Relaxed structures: Im-3m Mo(110) on I4/mmm TiGa3(001)

6 cells of Mo(110) on 3 of TiGa3(001), with [1-1-1] along [110]; the film is strained by +3.2% and −2.7% in the plane and −0.2% along its normal. The learned potential PET-MAD placed the film on the substrate, for up to three pairs of terminations. DFT then relaxed up to 6 Å on each side of the interface, with the rest of the substrate held and the rest of the film rigid, and the same atoms of each slab alone.

The strained slab of Im-3m Mo(110) alone (Mo36), relaxed in r2SCAN+rVV10:
36
Lattice="3.7507 3.7507 0 -7.5015 3.7507 0 0 0 24" pbc="T T F"
Mo -0.424 1.422 6.53
Mo -3.549 2.047 6.53
Mo 1.452 3.298 6.53
Mo -1.674 3.923 6.53
Mo -4.8 4.548 6.53
Mo -2.924 6.423 6.53
Mo -1.987 1.735 8.651
Mo -0.112 3.611 8.651
Mo -3.237 4.236 8.651
Mo -6.363 4.861 8.651
Mo -1.362 6.111 8.651
Mo -4.487 6.736 8.651
Mo -0.424 1.423 10.869
Mo -3.55 2.048 10.869
Mo 1.451 3.298 10.869
Mo -1.674 3.923 10.869
Mo -4.8 4.548 10.869
Mo -2.925 6.423 10.869
Mo -1.987 1.735 13.103
Mo -0.112 3.611 13.103
Mo -3.238 4.236 13.103
Mo -6.363 4.861 13.103
Mo -1.362 6.111 13.103
Mo -4.488 6.736 13.103
Mo -0.421 1.422 15.321
Mo -3.547 2.047 15.321
Mo 1.454 3.298 15.321
Mo -1.671 3.923 15.321
Mo -4.797 4.548 15.321
Mo -2.922 6.423 15.321
Mo -1.985 1.732 17.441
Mo -0.109 3.607 17.441
Mo -3.235 4.232 17.441
Mo -6.36 4.857 17.441
Mo -1.359 6.107 17.441
Mo -4.485 6.732 17.441

The interface (Ga27Mo36Ti9), relaxed in r2SCAN+rVV10:
72
Lattice="3.7507 3.7507 0 -7.5015 3.7507 0 0 0 38.4" pbc="T T F"
Ga -3.746 3.735 7.109
Ga 0.005 3.735 7.109
Ga -3.746 7.486 7.109
Ti -1.871 1.864 7.426
Ti -5.622 5.615 7.426
Ti -1.871 5.615 7.426
Ga 0.003 1.872 9.519
Ga -5.62 3.747 9.518
Ga -1.869 3.747 9.518
Ga 1.882 3.747 9.518
Ga -3.748 5.623 9.519
Ga 0.003 5.623 9.519
Ga -1.873 1.871 11.65
Ga -5.623 5.622 11.65
Ga -1.873 5.622 11.65
Ti -3.75 3.747 11.767
Ti 0.001 3.747 11.767
Ti -3.75 7.498 11.767
Ga -0.005 1.87 13.897
Ga -1.874 3.747 13.904
Ga 1.869 3.742 13.907
Ga -5.617 3.752 13.907
Ga -3.743 5.624 13.897
Ga 0.001 5.623 13.909
Ga -3.751 7.497 16.028
Ti -1.912 1.847 16.094
Ga -0.027 3.716 16.061
Ga -3.721 3.78 16.06
Ti -5.627 5.622 16.084
Ti -1.836 5.649 16.095
Ga -0.119 1.787 18.195
Ga -3.747 1.874 18.214
Ga 1.763 3.638 18.2
Ga -1.872 3.751 18.245
Ga -5.514 3.855 18.196
Ga -3.633 5.708 18.194
Mo -2.118 1.598 20.332
Mo -1.617 5.916 20.335
Mo -0.232 3.477 20.358
Mo -3.502 4.037 20.361
Mo 0.941 0.942 20.473
Mo -4.67 6.576 20.473
Mo -3.742 1.882 22.549
Mo -0.62 1.282 22.601
Mo 1.258 3.146 22.613
Mo -1.867 3.757 22.57
Mo -4.991 4.371 22.613
Mo -3.112 6.234 22.602
Mo -2.178 1.579 24.798
Mo 2.819 2.826 24.806
Mo -0.305 3.46 24.8
Mo -3.428 4.055 24.8
Mo -6.551 4.691 24.806
Mo -1.555 5.937 24.799
Mo -0.616 1.257 27.045
Mo -3.742 1.883 27.045
Mo 1.259 3.133 27.045
Mo -1.866 3.758 27.045
Mo -4.992 4.383 27.045
Mo -3.116 6.258 27.045
Mo -2.175 1.57 29.263
Mo -0.3 3.445 29.263
Mo -3.426 4.07 29.263
Mo -6.551 4.695 29.263
Mo -1.55 5.946 29.263
Mo -4.676 6.571 29.263
Mo -0.613 1.254 31.383
Mo -3.739 1.879 31.383
Mo 1.262 3.129 31.383
Mo -1.863 3.754 31.383
Mo -4.989 4.379 31.383
Mo -3.114 6.255 31.383
